Relaxed structures: P4/mbm Hf3Ge2(111) on F-43m InSb(110)

2 cells of Hf3Ge2(111) on 4 of InSb(110), with [10-1] along [1-1-2]; the film is strained by +1.3% and −4.6% in the plane and +1.0% along its normal. The learned potential PET-MAD placed the film on the substrate, for up to three pairs of terminations. DFT then relaxed up to 6 Å on each side of the interface, with the rest of the substrate held and the rest of the film rigid, and the same atoms of each slab alone.

The interface (32 Ge, 48 Hf, 40 In and 40 Sb atoms), relaxed in r2SCAN+rVV10:
160
Lattice="4.6157 6.5275 0 -13.847 6.5275 0 0 0 48" pbc="T T F"
Sb -9.231 5.098 7.184
Sb -4.616 5.098 7.184
Sb 0 5.098 7.184
Sb -9.231 11.625 7.184
In -6.927 3.734 8.001
In -2.311 3.734 8.001
In 2.305 3.734 8.001
In -6.927 10.262 8.001
In -9.225 6.472 9.685
In -4.609 6.472 9.685
In 0.006 6.472 9.685
In -9.225 13 9.685
Sb -2.302 1.583 9.779
Sb -11.533 8.11 9.779
Sb -6.917 8.11 9.779
Sb -2.302 8.11 9.779
In -6.923 3.264 12.053
In -2.308 3.264 12.053
In 2.308 3.264 12.053
Sb -9.231 4.896 12.053
Sb -4.616 4.896 12.053
Sb 0 4.896 12.053
In -6.924 9.791 12.053
Sb -9.231 11.423 12.053
In 0 0 14.361
Sb -2.308 1.632 14.361
In -9.231 6.527 14.361
In -4.616 6.527 14.361
In 0 6.527 14.361
Sb -11.539 8.159 14.361
Sb -6.924 8.159 14.361
Sb -2.308 8.159 14.361
In -6.923 3.264 16.669
In -2.308 3.264 16.669
In 2.308 3.264 16.669
Sb -9.231 4.896 16.669
Sb -4.616 4.896 16.669
Sb 0 4.896 16.669
In -6.924 9.791 16.669
Sb -9.231 11.423 16.669
In 0 0 18.977
Sb -2.308 1.632 18.977
In -9.231 6.527 18.977
In -4.616 6.527 18.977
In 0 6.527 18.977
Sb -11.539 8.159 18.977
Sb -6.924 8.159 18.977
Sb -2.308 8.159 18.977
In -6.923 3.264 21.285
In -2.308 3.264 21.285
In 2.308 3.264 21.285
Sb -9.231 4.896 21.285
Sb -4.616 4.896 21.285
Sb 0 4.896 21.285
In -6.924 9.791 21.285
Sb -9.231 11.423 21.285
In 0 0 23.593
Sb -2.308 1.632 23.593
In -9.231 6.527 23.593
In -4.616 6.527 23.593
In 0 6.527 23.593
Sb -11.539 8.159 23.593
Sb -6.924 8.159 23.593
Sb -2.308 8.159 23.593
Sb -9.082 4.627 25.523
In -11.345 10.029 25.705
In -7.023 10.046 25.704
In -2.424 3.166 25.893
Sb -0.035 4.747 25.858
Sb -4.811 4.751 25.944
Sb -9.108 11.923 26.201
In -2.497 9.184 26.46
In 0.898 1.429 27.583
Sb -2.139 1.134 27.909
Sb -3.046 6.163 27.873
Sb -9.886 8.8 27.886
In -8.986 5.78 28.039
In -6.055 6.405 28.373
Sb -6.365 9.233 28.413
In 0.376 5.471 28.512
Hf 3.274 5.024 29.119
Hf -3.765 8.558 29.366
Ge -1.21 9.247 29.499
Ge -8.111 12.398 29.594
Hf -0.44 1.543 30.321
Hf -11.321 8.092 30.319
Hf -4.375 4.919 30.392
Hf -1.608 6.535 30.398
Hf 1.034 8.074 30.361
Hf -8.501 9.728 30.356
Hf -5.838 11.269 30.441
Hf -7.333 4.834 30.471
Ge -1.979 3.762 30.757
Ge -8.904 7.012 30.925
Hf 0.525 4.478 31.324
Hf -6.399 7.75 31.342
Ge 2.539 6.361 31.728
Ge -10.726 10.345 31.734
Ge -3.804 7.136 31.809
Ge -4.366 9.644 31.872
Hf -1.777 9.009 32.334
Hf -8.725 12.263 32.317
Ge -3.862 3.23 32.601
Ge -10.808 6.486 32.617
Hf -1.528 2.08 33.254
Hf -8.463 5.368 33.321
Hf -5.406 5.398 33.313
Hf -2.35 5.431 33.283
Hf 0.366 7.016 33.277
Hf -12.339 8.656 33.273
Hf -9.287 8.71 33.315
Hf -6.557 10.287 33.322
Ge 0.022 4.315 33.974
Ge -6.898 7.593 33.996
Hf 2.531 5.043 34.291
Hf -4.388 8.305 34.342
Ge -0.084 0.43 34.791
Ge -6.999 3.688 34.814
Ge -1.795 7.656 34.797
Ge -8.73 10.931 34.806
Hf -4.432 3.03 35.278
Hf -11.355 6.294 35.278
Ge -1.918 3.766 35.55
Ge -8.842 7.03 35.55
Hf 0.461 2.677 36.285
Hf -6.463 5.941 36.285
Hf -3.406 5.956 36.269
Hf -0.362 5.961 36.3
Hf 2.366 7.582 36.269
Hf -10.33 9.22 36.269
Hf -7.285 9.225 36.3
Hf -4.558 10.845 36.269
Ge 2.002 4.869 37.02
Ge -4.922 8.133 37.02
Hf -2.392 8.874 37.292
Hf -9.316 12.138 37.292
Ge 0.2 8.203 37.746
Ge -6.723 11.467 37.746
Ge -5.002 4.258 37.754
Ge -11.926 7.521 37.754
Hf -2.358 3.602 38.173
Hf -9.281 6.866 38.173
Ge 0.148 4.35 38.836
Ge -6.776 7.614 38.836
Hf -4.349 6.445 39.24
Hf -11.273 9.708 39.24
Hf -0.249 1.608 39.312
Hf -7.172 4.872 39.312
Hf -1.416 6.539 39.328
Hf 1.732 6.64 39.259
Hf -8.34 9.803 39.328
Hf -5.192 9.904 39.259
Ge -2.895 8.706 40.099
Ge -9.818 11.97 40.099
Hf -4.916 2.911 40.163
Hf -11.839 6.175 40.163
Ge -2.374 2.32 40.82
Ge -2.953 4.718 40.766
Ge -9.297 5.583 40.82
Ge -9.877 7.981 40.766

The strained slab of P4/mbm Hf3Ge2(111) alone (32 Ge and 48 Hf atoms), relaxed in r2SCAN+rVV10:
80
Lattice="4.6157 6.5275 0 -13.847 6.5275 0 0 0 25.6" pbc="T T F"
Ge -1.205 9.201 7.114
Ge -8.128 12.466 7.114
Hf 3.089 5.263 7.167
Hf -3.836 8.529 7.167
Hf -0.396 1.546 8.016
Hf -7.32 4.809 8.015
Hf -1.534 6.532 7.987
Hf 1.104 8.039 8.046
Hf -8.456 9.797 7.99
Hf -5.818 11.305 8.046
Hf -4.397 4.915 8.073
Hf -11.317 8.178 8.072
Ge -1.918 3.791 8.265
Ge -8.84 7.055 8.266
Hf 0.592 4.501 9.019
Hf -6.329 7.762 9.018
Ge 2.589 6.421 9.535
Ge -3.729 7.117 9.48
Ge -4.335 9.685 9.536
Ge -10.653 10.381 9.481
Hf -1.726 9.022 9.948
Hf -8.649 12.286 9.948
Ge -3.808 3.244 10.241
Ge -10.731 6.508 10.241
Hf -1.469 2.136 10.931
Hf -8.392 5.4 10.932
Hf -2.285 5.434 10.922
Hf -9.208 8.699 10.923
Hf -5.348 5.413 10.975
Hf 0.421 7.046 10.989
Hf -12.272 8.677 10.974
Hf -6.503 10.31 10.988
Ge 0.083 4.336 11.658
Ge -6.841 7.6 11.657
Hf 2.584 5.065 12.001
Hf -4.34 8.329 12.001
Ge -0.034 0.449 12.458
Ge -6.957 3.713 12.458
Ge -1.759 7.675 12.454
Ge -8.682 10.94 12.454
Hf -4.386 3.05 12.933
Hf -11.31 6.314 12.933
Ge -1.873 3.786 13.205
Ge -8.796 7.05 13.205
Hf -2.204 1.074 13.923
Hf 0.506 2.697 13.939
Hf -9.128 4.338 13.923
Hf -6.418 5.961 13.939
Hf -3.361 5.976 13.924
Hf -10.284 9.24 13.924
Hf -0.316 5.98 13.955
Hf -7.24 9.244 13.955
Ge 2.047 4.889 14.675
Ge -4.877 8.153 14.675
Hf -2.347 8.894 14.947
Hf -9.271 12.158 14.947
Ge -4.957 4.278 15.408
Ge -11.88 7.541 15.408
Ge 0.246 8.223 15.401
Ge -6.678 11.487 15.401
Hf -2.313 3.622 15.828
Hf -9.236 6.886 15.828
Ge 0.193 4.37 16.491
Ge -6.73 7.634 16.491
Hf -4.304 6.464 16.895
Hf 1.777 6.66 16.914
Hf -11.227 9.728 16.895
Hf -5.146 9.924 16.914
Hf -0.203 1.628 16.966
Hf -7.127 4.892 16.966
Hf -1.371 6.559 16.983
Hf -8.294 9.823 16.983
Hf -4.87 2.931 17.818
Hf -11.794 6.195 17.818
Ge -2.849 8.726 17.754
Ge -9.773 11.99 17.754
Ge -2.908 4.737 18.421
Ge -9.831 8.001 18.421
Ge -2.328 2.34 18.474
Ge -9.252 5.603 18.474

The interface (32 Ge, 48 Hf, 40 In and 40 Sb atoms), relaxed in r2SCAN+rVV10:
160
Lattice="4.6157 6.5275 0 -13.847 6.5275 0 0 0 48" pbc="T T F"
Sb -9.231 5.098 6.98
Sb -4.616 5.098 6.98
Sb 0 5.098 6.98
Sb -9.231 11.625 6.98
In -6.927 3.734 7.797
In -2.311 3.734 7.797
In 2.305 3.734 7.797
In -6.927 10.262 7.797
In -9.225 6.472 9.481
In -4.609 6.472 9.481
In 0.006 6.472 9.481
In -9.225 13 9.481
Sb -2.302 1.583 9.575
Sb -11.533 8.11 9.575
Sb -6.917 8.11 9.575
Sb -2.302 8.11 9.575
In -6.923 3.264 11.849
In -2.308 3.264 11.849
In 2.308 3.264 11.849
Sb -9.231 4.896 11.849
Sb -4.616 4.896 11.849
Sb 0 4.896 11.849
In -6.924 9.791 11.849
Sb -9.231 11.423 11.849
In 0 0 14.157
Sb -2.308 1.632 14.157
In -9.231 6.527 14.157
In -4.616 6.527 14.157
In 0 6.527 14.157
Sb -11.539 8.159 14.157
Sb -6.924 8.159 14.157
Sb -2.308 8.159 14.157
In -6.923 3.264 16.465
In -2.308 3.264 16.465
In 2.308 3.264 16.465
Sb -9.231 4.896 16.465
Sb -4.616 4.896 16.465
Sb 0 4.896 16.465
In -6.924 9.791 16.465
Sb -9.231 11.423 16.465
In 0 0 18.773
Sb -2.308 1.632 18.773
In -9.231 6.527 18.773
In -4.616 6.527 18.773
In 0 6.527 18.773
Sb -11.539 8.159 18.773
Sb -6.924 8.159 18.773
Sb -2.308 8.159 18.773
In -6.923 3.264 21.081
In -2.308 3.264 21.081
In 2.308 3.264 21.081
Sb -9.231 4.896 21.081
Sb -4.616 4.896 21.081
Sb 0 4.896 21.081
In -6.924 9.791 21.081
Sb -9.231 11.423 21.081
In 0 0 23.389
Sb -2.308 1.632 23.389
In -9.231 6.527 23.389
In -4.616 6.527 23.389
In 0 6.527 23.389
Sb -11.539 8.159 23.389
Sb -6.924 8.159 23.389
Sb -2.308 8.159 23.389
In -2.321 3.45 25.53
Sb 0.121 4.815 25.632
In -7.097 3.363 25.696
Sb -4.713 4.923 25.666
In -6.965 9.847 25.665
Sb -9.33 5.093 25.777
In -11.506 9.574 25.787
Sb -9.338 11.408 25.757
In -8.701 7.537 27.449
Sb -2.352 1.591 27.713
Sb -11.761 7.81 28.114
In 0.67 5.767 28.18
In -4.51 5.761 28.335
Sb -5.905 9.192 28.332
In -9.431 12.436 28.428
Sb -2.36 9.307 28.684
Ge -1.855 6.665 29.122
Ge -8.546 9.918 29.145
Hf -4.355 2.087 29.74
Hf -11.123 5.278 29.669
Ge -1.681 2.92 29.941
Ge -8.537 6.013 29.878
Hf 0.6 1.665 30.608
Hf 2.517 6.637 30.601
Hf -10.121 8.23 30.595
Hf -6.252 4.889 30.706
Hf -4.325 9.897 30.736
Hf -3.193 4.988 30.835
Hf -0.236 5.072 30.787
Hf -7.145 8.21 30.78
Ge 2.182 3.883 31.162
Ge -4.733 7.163 31.278
Hf -9.15 11.18 31.596
Hf -2.228 7.878 31.715
Ge -11.766 6.537 32.094
Ge -4.823 3.251 32.206
Ge 0.379 7.252 32.181
Ge -6.562 10.498 32.155
Hf -9.172 5.896 32.637
Hf -2.229 2.568 32.655
Ge 0.306 3.334 32.932
Ge -6.631 6.596 32.972
Hf -7.008 3.891 33.644
Hf 1.835 5.549 33.626
Hf -11.185 8.751 33.619
Hf -0.056 0.632 33.651
Hf -4.283 5.497 33.682
Hf -1.22 5.527 33.667
Hf -8.146 8.79 33.668
Hf -5.108 8.834 33.672
Ge -9.641 10.982 34.301
Ge -2.718 7.719 34.359
Hf -0.205 8.441 34.681
Hf -7.129 11.715 34.65
Ge -2.239 1.261 35.148
Ge -9.162 4.525 35.148
Ge -2.823 3.819 35.156
Ge -9.746 7.083 35.156
Hf -0.247 3.155 35.619
Hf -7.17 6.418 35.619
Ge 2.266 3.899 35.913
Ge -4.658 7.162 35.913
Hf -4.978 4.449 36.628
Hf -2.278 6.077 36.638
Hf 0.781 6.091 36.612
Hf -11.902 7.712 36.628
Hf -9.201 9.34 36.638
Hf -6.142 9.355 36.612
Hf 3.824 6.084 36.664
Hf -3.1 9.348 36.664
Ge -0.729 8.262 37.354
Ge -7.652 11.526 37.354
Hf -2.813 2.489 37.654
Hf -9.737 5.753 37.654
Ge -0.227 1.802 38.096
Ge -0.818 4.403 38.103
Ge -7.15 5.066 38.096
Ge -7.742 7.667 38.103
Hf 1.816 3.733 38.547
Hf -5.108 6.997 38.547
Ge -2.607 7.741 39.224
Ge -9.53 11.005 39.224
Hf -5.623 3.459 39.558
Hf -2.991 5.01 39.616
Hf -0.154 6.633 39.577
Hf -12.547 6.723 39.558
Hf -9.914 8.273 39.616
Hf -7.077 9.897 39.577
Hf 2.776 6.686 39.716
Hf -4.147 9.95 39.716
Ge -3.318 2.379 40.475
Hf -0.662 3.015 40.498
Ge -10.242 5.643 40.475
Hf -7.586 6.279 40.498
Ge 1.215 4.826 41.028
Ge -5.708 8.09 41.028

The strained slab of P4/mbm Hf3Ge2(111) alone (32 Ge and 48 Hf atoms), relaxed in r2SCAN+rVV10:
80
Lattice="4.6157 6.5275 0 -13.847 6.5275 0 0 0 25.6" pbc="T T F"
Ge -1.579 6.822 6.909
Ge -8.502 10.086 6.909
Ge -1.682 2.695 7.446
Ge -8.606 5.959 7.446
Hf -4.345 2.099 7.46
Hf -11.268 5.363 7.46
Hf -3.151 4.921 8.295
Hf -0.237 4.97 8.342
Hf 2.622 6.603 8.323
Hf -10.074 8.185 8.295
Hf -7.16 8.234 8.342
Hf -4.302 9.867 8.323
Hf 0.62 1.629 8.406
Hf -6.304 4.893 8.406
Ge 2.225 3.872 8.69
Ge -4.699 7.135 8.69
Hf -2.194 7.893 9.396
Hf -9.117 11.157 9.396
Ge 0.415 7.207 9.805
Ge -6.508 10.471 9.805
Ge -4.78 3.268 9.859
Ge -11.704 6.531 9.859
Hf -2.182 2.59 10.289
Hf -9.105 5.854 10.289
Ge 0.343 3.358 10.59
Ge -6.58 6.622 10.59
Hf -0.035 0.625 11.319
Hf -6.958 3.888 11.319
Hf -4.235 5.504 11.293
Hf -1.181 5.524 11.328
Hf 1.88 5.554 11.274
Hf -11.159 8.768 11.293
Hf -8.104 8.788 11.328
Hf -5.043 8.817 11.274
Ge -2.683 7.71 12.022
Ge -9.606 10.974 12.022
Hf -0.167 8.434 12.327
Hf -7.09 11.698 12.327
Ge -2.207 1.26 12.803
Ge -2.791 3.818 12.81
Ge -9.131 4.524 12.803
Ge -9.715 7.082 12.81
Hf -0.215 3.153 13.274
Hf -7.138 6.417 13.274
Ge 2.297 3.897 13.567
Ge -4.626 7.161 13.567
Hf -4.947 4.447 14.283
Hf -2.246 6.075 14.292
Hf 0.813 6.09 14.267
Hf 3.856 6.083 14.318
Hf -11.87 7.711 14.283
Hf -9.17 9.339 14.292
Hf -3.068 9.347 14.318
Hf -6.111 9.353 14.267
Ge -0.697 8.261 15.008
Ge -7.621 11.525 15.008
Hf -2.782 2.487 15.309
Hf -9.706 5.751 15.309
Ge -0.195 1.801 15.75
Ge -0.787 4.402 15.758
Ge -7.119 5.064 15.75
Ge -7.71 7.665 15.758
Hf 1.847 3.732 16.201
Hf -5.076 6.995 16.201
Ge -2.575 7.74 16.879
Ge -9.499 11.004 16.879
Hf -5.592 3.457 17.213
Hf -0.122 6.632 17.231
Hf -12.515 6.721 17.213
Hf -7.046 9.896 17.231
Hf -2.959 5.008 17.27
Hf -9.883 8.272 17.27
Hf 2.808 6.685 17.37
Hf -4.116 9.948 17.37
Ge -3.286 2.377 18.129
Ge -10.21 5.641 18.129
Hf -0.631 3.014 18.152
Hf -7.554 6.277 18.152
Ge 1.247 4.824 18.683
Ge -5.677 8.088 18.683

The interface (32 Ge, 48 Hf, 40 In and 40 Sb atoms), relaxed in r2SCAN+rVV10:
160
Lattice="4.6157 6.5275 0 -13.847 6.5275 0 0 0 48" pbc="T T F"
Sb -9.231 5.098 7.14
Sb -4.616 5.098 7.14
Sb 0 5.098 7.14
Sb -9.231 11.625 7.14
In -6.927 3.734 7.957
In -2.311 3.734 7.957
In 2.305 3.734 7.957
In -6.927 10.262 7.957
In -9.225 6.472 9.641
In -4.609 6.472 9.641
In 0.006 6.472 9.641
In -9.225 13 9.641
Sb -2.302 1.583 9.735
Sb -11.533 8.11 9.735
Sb -6.917 8.11 9.735
Sb -2.302 8.11 9.735
In -6.923 3.264 12.01
In -2.308 3.264 12.01
In 2.308 3.264 12.01
Sb -9.231 4.896 12.01
Sb -4.616 4.896 12.01
Sb 0 4.896 12.01
In -6.924 9.791 12.01
Sb -9.231 11.423 12.01
In 0 0 14.317
Sb -2.308 1.632 14.317
In -9.231 6.527 14.317
In -4.616 6.527 14.317
In 0 6.527 14.317
Sb -11.539 8.159 14.317
Sb -6.924 8.159 14.317
Sb -2.308 8.159 14.317
In -6.923 3.264 16.625
In -2.308 3.264 16.625
In 2.308 3.264 16.625
Sb -9.231 4.896 16.625
Sb -4.616 4.896 16.625
Sb 0 4.896 16.625
In -6.924 9.791 16.625
Sb -9.231 11.423 16.625
In 0 0 18.933
Sb -2.308 1.632 18.933
In -9.231 6.527 18.933
In -4.616 6.527 18.933
In 0 6.527 18.933
Sb -11.539 8.159 18.933
Sb -6.924 8.159 18.933
Sb -2.308 8.159 18.933
In -6.923 3.264 21.241
In -2.308 3.264 21.241
In 2.308 3.264 21.241
Sb -9.231 4.896 21.241
Sb -4.616 4.896 21.241
Sb 0 4.896 21.241
In -6.924 9.791 21.241
Sb -9.231 11.423 21.241
In 0 0 23.549
Sb -2.308 1.632 23.549
In -9.231 6.527 23.549
In -4.616 6.527 23.549
In 0 6.527 23.549
Sb -11.539 8.159 23.549
Sb -6.924 8.159 23.549
Sb -2.308 8.159 23.549
Sb 0.088 4.894 25.741
In -6.829 3.447 25.793
In -2.371 3.265 25.931
Sb -9.278 4.852 25.87
In -6.964 9.704 25.95
Sb -4.548 5.152 25.987
In -11.482 9.605 26.015
Sb -9.261 11.412 25.998
In 0.846 7.361 27.088
In -10.229 7.117 27.409
In -4.501 7.184 28.089
Sb -7.531 7.821 28.376
Sb 0.796 2.236 28.457
Sb -1.846 8.939 28.512
In 4.264 6.04 28.587
Sb -1.481 4.056 28.732
Ge -10.962 5.463 29.47
Ge 1.282 6.119 29.51
Ge -5.565 9.66 29.466
Ge -3.835 2.122 29.62
Hf -1.439 6.581 30.119
Hf -8.304 10.15 30.079
Ge -10.871 9.358 30.282
Ge -4.074 5.879 30.388
Hf -9.41 7.165 30.938
Hf 0.528 3.873 31.045
Hf -12.443 7.093 31.043
Hf -6.308 7.213 31.048
Hf -3.663 8.676 31.007
Hf -5.559 3.717 31.073
Hf 3.172 5.402 31.238
Hf -2.625 3.789 31.332
Ge -7.901 4.953 31.493
Ge -1.01 1.625 31.657
Hf 1.086 7.41 32.101
Hf -5.784 10.743 32.076
Ge -7.813 8.823 32.527
Ge -0.914 5.514 32.623
Ge -1.504 8.063 32.567
Ge -8.384 11.392 32.565
Hf -10.419 9.441 33.044
Hf -3.519 6.215 33.067
Ge 0.892 2.178 33.328
Ge -6.059 5.447 33.314
Hf -4.511 3.27 34.039
Hf 1.28 4.9 34.046
Hf -11.422 6.546 34.045
Hf -8.399 6.577 34.017
Hf -2.962 9.766 34.025
Hf -1.45 3.284 34.11
Hf 3.982 6.498 34.087
Hf -5.673 8.168 34.057
Ge -5.321 10.879 34.734
Ge 1.599 7.607 34.762
Hf -0.914 6.874 35.067
Hf -7.837 10.138 35.067
Ge -2.916 4.971 35.559
Ge -3.5 7.529 35.552
Ge -9.84 8.235 35.559
Ge -10.424 10.793 35.552
Hf 1.429 2.369 36.004
Hf -5.494 5.633 36.004
Ge -1.077 1.629 36.333
Ge -8.001 4.892 36.333
Hf -0.771 4.339 37.039
Hf -7.695 7.603 37.039
Hf -1.908 9.225 37.036
Hf -8.832 12.489 37.036
Hf -3.454 2.696 37.056
Hf -10.377 5.96 37.056
Hf 1.965 5.981 37.061
Hf -4.958 9.245 37.061
Ge -0.396 7.056 37.768
Ge -7.32 10.319 37.768
Hf -2.918 6.312 38.043
Hf -9.841 9.576 38.043
Ge 1.418 3.716 38.449
Ge -5.506 6.98 38.449
Ge -4.897 4.415 38.475
Ge -11.821 7.678 38.475
Hf -0.59 1.783 38.986
Hf -7.514 5.047 38.986
Ge 1.51 7.604 39.639
Ge -5.413 10.868 39.639
Hf -2.73 3.815 40.028
Hf -0.076 5.309 39.968
Hf 3.021 5.358 40.006
Hf -9.654 7.079 40.028
Hf -6.999 8.573 39.968
Hf -3.902 8.621 40.006
Hf -0.94 8.779 39.952
Hf -7.864 12.043 39.952
Hf -4.987 5.799 40.83
Hf -11.91 9.063 40.83
Ge -2.353 6.511 40.873
Ge -9.276 9.775 40.873

The strained slab of P4/mbm Hf3Ge2(111) alone (32 Ge and 48 Hf atoms), relaxed in r2SCAN+rVV10:
80
Lattice="4.6157 6.5275 0 -13.847 6.5275 0 0 0 25.6" pbc="T T F"
Ge -4.152 2.017 7.148
Ge -11.075 5.281 7.148
Ge 1.1 6.171 7.093
Ge -5.822 9.436 7.096
Ge -4.036 6.027 7.808
Hf -1.446 6.729 7.809
Ge -10.959 9.29 7.806
Hf -8.368 9.989 7.809
Hf -2.554 3.849 8.645
Hf 3.221 5.443 8.643
Hf -9.478 7.113 8.648
Hf -3.703 8.707 8.644
Hf -5.465 3.784 8.674
Hf 0.598 3.967 8.668
Hf -12.388 7.049 8.675
Hf -6.328 7.233 8.665
Ge -0.969 1.667 9.093
Ge -7.893 4.931 9.093
Hf 1.139 7.437 9.748
Hf -5.785 10.701 9.748
Ge -0.909 5.519 10.196
Ge -1.478 8.117 10.167
Ge -7.833 8.784 10.198
Ge -8.402 11.38 10.166
Hf -3.51 6.186 10.655
Hf -10.434 9.45 10.655
Ge 0.88 2.187 10.916
Ge -6.043 5.451 10.915
Hf -4.51 3.279 11.671
Hf -1.47 3.292 11.655
Hf 1.258 4.903 11.674
Hf -11.433 6.542 11.671
Hf 3.965 6.5 11.652
Hf -8.393 6.556 11.656
Hf -5.665 8.167 11.674
Hf -2.958 9.764 11.652
Ge 1.598 7.614 12.373
Ge -5.325 10.878 12.373
Hf -0.913 6.88 12.67
Hf -7.837 10.144 12.67
Ge -2.916 4.976 13.163
Ge -3.5 7.535 13.155
Ge -9.839 8.24 13.163
Ge -10.423 10.798 13.155
Hf 1.43 2.375 13.607
Hf -5.494 5.638 13.607
Ge -1.077 1.634 13.937
Ge -8 4.898 13.937
Hf -0.771 4.345 14.643
Hf -7.694 7.609 14.643
Hf -1.908 9.23 14.639
Hf -8.831 12.494 14.639
Hf -3.453 2.701 14.66
Hf -10.376 5.965 14.66
Hf 1.966 5.986 14.664
Hf -4.958 9.25 14.664
Ge -0.396 7.061 15.372
Ge -7.319 10.325 15.372
Hf -2.917 6.317 15.647
Hf -9.841 9.581 15.647
Ge 1.418 3.722 16.052
Ge -4.897 4.42 16.079
Ge -5.505 6.985 16.052
Ge -11.82 7.684 16.079
Hf -0.59 1.789 16.589
Hf -7.513 5.052 16.589
Ge 1.511 7.61 17.242
Ge -5.413 10.873 17.242
Hf -2.73 3.82 17.632
Hf -0.075 5.314 17.572
Hf 3.022 5.363 17.609
Hf -9.653 7.084 17.632
Hf -6.999 8.578 17.572
Hf -3.902 8.627 17.609
Hf -0.94 8.784 17.556
Hf -7.863 12.048 17.556
Hf -4.986 5.804 18.434
Hf -11.91 9.068 18.434
Ge -2.352 6.516 18.477
Ge -9.276 9.78 18.477
